Relaxed surfaces of SnS2 (Fd-3m)

Miller indices refer to the conventional cell with roughly a = 10.4 Å. A slab's termination, or an adsorbate's site, needn't be the most stable one. Unless it was free, the lattice is the bulk crystal's, which may come from another functional.

A (511) slab (96 S and 48 Sn atoms), relaxed in r2SCAN+rVV10:
144
Lattice="14.661 0 0 -3.6653 19.0452 0 0 0 26.2507" pbc="T T F"
S 5.302 1.05 6.834
Sn 9.041 18.02 7.13
S 9.142 10.368 7.421
S 3.369 0.801 7.486
S 1.84 10.324 7.452
S 10.975 0.833 7.72
S 14.486 0.796 7.67
S -1.845 10.284 7.654
S 5.497 10.326 7.687
Sn 5.61 2.9 8.332
Sn 0.137 11.877 8.314
Sn 3.514 11.906 8.329
Sn 7.466 11.931 8.325
Sn 10.85 11.901 8.309
S 1.816 13.684 8.331
S 9.168 13.713 8.337
Sn 12.781 2.581 8.432
S -0.125 4.296 8.412
S 11.054 4.314 8.43
S 3.81 4.483 8.381
S 7.386 4.501 8.451
S -1.838 13.585 8.561
S 5.492 13.627 8.591
Sn 12.811 5.774 9.307
Sn 5.555 5.94 9.312
S 1.894 17.442 9.432
S -0.083 7.677 9.615
S 11.044 7.667 9.644
S 3.743 7.761 9.646
S -1.931 17.265 9.561
S 7.298 7.777 9.664
S 5.43 17.34 9.69
S 9.081 17.362 9.657
Sn -0.012 18.989 9.854
Sn 14.612 -0.001 10.127
Sn 12.808 9.442 10.101
Sn 10.915 0.04 10.161
Sn 5.506 9.519 10.158
Sn 3.513 18.929 10.405
S 5.437 1.771 10.546
S 1.79 1.705 10.564
S 8.992 1.681 10.672
S -0.054 11.214 10.705
S 11.017 11.223 10.698
S 3.701 11.272 10.734
S 7.304 11.281 10.727
S 12.77 1.729 10.767
Sn -1.846 13.031 11.102
Sn 5.498 13.083 11.124
S 1.839 5.321 11.634
S -0.03 14.769 11.566
S 3.694 14.818 11.633
S 7.298 14.816 11.634
S 11.024 14.78 11.593
S 5.518 5.319 11.727
S 9.142 5.301 11.727
S 12.829 5.272 11.756
Sn -1.817 16.573 12.025
Sn 0.003 7.046 12.124
Sn 3.659 7.063 12.144
Sn 10.985 7.027 12.165
Sn 7.349 7.065 12.194
Sn 5.506 16.577 12.156
S -0.013 18.344 12.428
S 1.827 8.773 12.629
S 5.5 8.79 12.626
S 9.176 8.785 12.645
S 12.825 8.766 12.588
S 11.054 18.32 12.599
S 7.245 18.375 12.634
S 3.654 18.301 12.787
Sn 1.886 1.033 13.012
Sn 9.11 1.083 13.239
S 3.676 2.86 13.463
S 0.086 2.786 13.617
S -1.845 12.377 13.605
S 1.83 12.372 13.625
S 5.504 12.388 13.621
S 10.937 2.842 13.652
S 9.167 12.396 13.663
S 7.343 2.818 13.823
Sn 1.825 4.584 14.094
Sn -0.019 14.096 14.057
Sn 3.671 14.098 14.107
Sn 7.328 14.115 14.127
Sn 11.006 14.134 14.085
Sn 9.147 4.589 14.226
S 1.812 15.842 14.524
S -1.812 15.861 14.524
S 9.162 15.889 14.495
S 0.032 6.346 14.617
S 3.637 6.343 14.617
S 5.492 15.841 14.617
S 7.36 6.393 14.685
S 10.968 6.382 14.657
Sn 1.833 8.079 15.127
Sn 9.176 8.131 15.149
S 12.887 0.387 15.483
S 0.026 9.881 15.523
S 3.63 9.89 15.517
S 7.385 9.948 15.546
S 2.004 0.435 15.579
S 10.975 9.938 15.553
S 5.559 0.345 15.704
S 9.206 0.411 15.687
Sn 3.818 2.233 15.846
Sn 0.081 2.076 16.09
Sn 11.045 2.118 16.123
Sn 1.824 11.642 16.093
Sn 9.183 11.72 16.149
Sn 7.343 2.172 16.396
S 1.9 3.821 16.56
S 12.911 3.799 16.593
S 0.033 13.385 16.587
S 3.588 13.4 16.604
S 7.413 13.485 16.636
S 10.947 13.495 16.607
S 9.261 3.896 16.69
S 5.437 3.719 16.818
Sn 1.776 15.221 16.938
Sn 9.181 15.388 16.944
S 1.839 7.535 17.66
S 9.168 7.576 17.689
S -0.055 16.66 17.8
S 10.937 16.847 17.82
S 7.455 16.865 17.839
Sn 9.21 18.581 17.819
S 12.823 7.449 17.914
S 5.515 7.478 17.92
Sn -0.136 9.23 17.925
Sn 3.816 9.255 17.921
Sn 7.194 9.284 17.937
Sn 11.142 9.261 17.942
S 3.521 16.679 17.869
Sn 1.72 18.261 17.919
S 0.021 1.283 18.53
S 11.171 1.32 18.581
S 1.834 10.836 18.564
S 9.176 10.878 18.597
S 7.627 1.315 18.764
S -1.812 10.794 18.829
S 5.49 10.838 18.798
Sn 12.951 3.142 19.121
S 5.693 1.066 19.417

A (310) slab (56 S and 28 Sn atoms), relaxed in r2SCAN+rVV10:
84
Lattice="10.3669 0 0 0 16.3915 0 0 0 25.7541" pbc="T T F"
S 6.492 10.75 6.781
Sn 7.784 0.911 7.118
S 0.016 0.983 7.234
S 2.399 11.759 7.731
S 2.54 3.41 7.767
S 7.936 11.713 7.883
S 7.915 3.35 8.02
Sn 4.755 11.728 8.12
Sn 0.133 3.364 8.258
S 0.137 5.807 8.521
S 4.98 14.077 8.55
S 5.115 5.724 8.83
S 0.011 14.04 8.786
Sn 2.542 5.566 8.922
Sn 2.56 13.908 8.991
S 7.617 8.248 9.34
S 2.738 8.123 9.511
S 7.782 0.081 9.604
Sn 10.339 0.055 9.643
S 2.518 16.387 9.679
Sn 5.27 8.109 9.812
Sn 7.808 10.596 10.16
S 5.18 10.652 10.324
Sn 7.75 2.481 10.442
S 0.016 10.691 10.391
S 5.171 2.456 10.482
S 10.338 2.459 10.572
S 7.75 13.067 11.165
Sn 10.278 13.127 11.241
S 2.589 4.917 11.333
Sn 5.157 4.866 11.288
S 7.708 4.906 11.275
S 2.488 13.146 11.347
Sn 2.545 7.395 12.043
S 10.365 7.406 12.011
S 5.122 7.319 12.148
S 5.081 15.586 12.097
S 10.312 15.568 12.063
Sn 2.503 15.621 12.177
S 7.761 9.851 12.709
Sn 10.319 9.864 12.808
Sn 5.135 1.61 12.946
S 7.722 1.669 12.896
S 2.538 9.805 12.858
S 2.578 1.623 13.045
S 10.305 4.155 13.606
Sn 7.687 12.245 13.577
S 5.181 4.068 13.743
Sn 7.729 4.079 13.711
S 5.129 12.297 13.691
S 10.264 12.28 13.657
S 7.773 6.557 14.421
S 7.672 14.719 14.407
S 2.524 6.568 14.479
Sn 10.341 6.608 14.466
Sn 5.095 14.739 14.513
S 2.566 14.798 14.589
S 5.155 9.015 15.182
Sn 2.567 8.993 15.312
S 10.355 9.018 15.272
S 5.199 0.783 15.363
S 10.364 0.822 15.43
Sn 2.625 0.878 15.594
Sn 0.087 3.365 15.942
S 2.598 11.393 16.15
Sn 5.155 11.419 16.111
S 7.702 11.478 16.075
S 7.921 3.352 16.243
S 2.433 3.226 16.414
Sn 7.726 5.908 16.832
Sn 7.743 13.958 16.763
S 10.299 5.75 16.924
S 5.195 13.826 16.969
S 5.32 5.668 17.233
S 10.163 13.788 17.204
Sn 5.317 8.11 17.496
Sn 9.938 16.137 17.634
S 2.731 8.124 17.734
S 2.753 16.153 17.871
S 7.723 8.064 17.987
S 7.583 16.107 18.023
S 5.199 10.491 18.52
Sn 2.601 10.563 18.636
S 1.308 0.724 18.973

A (511) slab (48 S and 24 Sn atoms), relaxed in r2SCAN+rVV10 with the first 27 atoms held:
72
Lattice="7.3305 0 0 -3.6653 19.0452 0 0 0 27.2402" pbc="T T F"
Sn 1.833 4.585 11.641
Sn 0 14.108 11.641
Sn 3.665 14.108 11.641
S 0.03 6.354 12.12
S 3.636 6.354 12.12
S -1.833 15.848 12.112
S 1.833 15.837 12.152
Sn 1.833 8.112 12.639
S 1.833 0.387 13.125
S 5.498 0.376 13.166
S 0.03 9.87 13.158
S 3.636 9.87 13.158
Sn 0 2.116 13.636
Sn 3.665 2.116 13.636
Sn 1.833 11.639 13.636
S 5.498 3.845 14.147
S 1.833 3.857 14.107
S 0.03 13.408 14.115
S 3.636 13.408 14.115
Sn 1.833 15.166 14.634
S 1.833 7.441 15.12
S 5.498 7.429 15.161
S 0.03 16.923 15.153
S 3.636 16.923 15.153
Sn 0 9.17 15.631
Sn 3.665 9.17 15.631
Sn 1.833 18.693 15.631
S 1.833 17.44 6.927
S -1.833 17.381 7.192
Sn 0.145 18.98 7.846
Sn 3.52 18.98 7.846
S 5.498 1.728 7.891
S 1.833 1.637 8.111
Sn -1.833 12.978 8.637
S 5.498 5.49 8.848
S 1.833 5.416 9.13
S -0.027 14.803 9.168
S 3.692 14.803 9.168
Sn -1.833 16.541 9.646
Sn -0.127 7.031 9.736
Sn 3.792 7.031 9.736
S 5.498 8.824 9.788
S 1.833 8.734 10.077
S -0.035 18.312 10.237
S 3.7 18.312 10.237
Sn 1.833 1.073 10.638
S 0.027 2.832 11.143
S 3.638 2.832 11.143
S -1.833 12.38 11.177
S 1.833 12.359 11.164
S -0.067 1.444 16.144
S 3.732 1.444 16.144
S -1.833 10.898 16.082
S 1.833 10.898 16.129
Sn 5.498 3.31 16.567
S -1.833 14.509 16.914
S 1.833 14.631 17.281
S -0.094 4.812 17.449
S 3.759 4.812 17.449
Sn 5.498 6.54 17.473
Sn -0.086 16.363 17.646
Sn 3.751 16.363 17.646
S -1.833 18.05 17.979
S -0.095 8.373 18.142
S 3.761 8.373 18.142
S 1.833 18.006 18.173
Sn -1.833 10.215 18.497
Sn -1.833 13.385 19.088
S -0.072 11.743 19.301
S 3.737 11.743 19.301
S -2.9 15.463 20.158
S -0.765 15.463 20.158
